Relaxed crystal structures

Nb3Si (Pm-3n), relaxed in r2SCAN:
{"group": "Pm-3n", "cell": {"a": 5.095}, "sites": [["Nb", "6c", 0.25, 0, 0.5], ["Si", "2a", 0, 0, 0]]}

NbH3 (Pm-3n), relaxed in r2SCAN:
{"group": "Pm-3n", "cell": {"a": 3.688}, "sites": [["H", "6c", 0.25, 0, 0.5], ["Nb", "2a", 0, 0, 0]]}

ScH3 (Pm-3n), relaxed in r2SCAN:
{"group": "Pm-3n", "cell": {"a": 3.806}, "sites": [["H", "6c", 0.25, 0, 0.5], ["Sc", "2a", 0, 0, 0]]}

HfH3 (Pm-3n), relaxed in r2SCAN:
{"group": "Pm-3n", "cell": {"a": 3.793}, "sites": [["H", "6c", 0.25, 0, 0.5], ["Hf", "2a", 0, 0, 0]]}
